Relaxed structures from a DFT study of the gas-phase ligand exchange TiI4 + Zn(C2H5)2 → Ti(C2H5)I3 + Zn(C2H5)I

They can include metastable forms and fragments. Learned potentials proposed many of the starting structures.

The products' complex (4 C, 10 H, 4 I, 1 Ti and 1 Zn atoms, singlet), relaxed in ωB97X-D3(BJ):
20
pbc="F F F"
Ti 0.568 0.571 1.334
I 0.196 -2.026 0.656
I 1.443 1.536 -0.904
I 2.834 0.066 2.41
I -2.041 0.936 0.43
Zn -0.575 -0.396 -1.333
C -0.76 -0.9 -3.222
H -1.107 -0.019 -3.789
H -1.562 -1.654 -3.307
C 0.548 -1.44 -3.814
H 0.441 -1.726 -4.876
H 0.902 -2.334 -3.273
H 1.359 -0.694 -3.761
C 0.026 1.837 2.844
H -0.722 2.58 2.545
H 0.905 2.306 3.299
C -0.507 0.626 3.567
H -1.59 0.667 3.745
H 0.041 0.395 4.49
H -0.396 -0.331 2.961
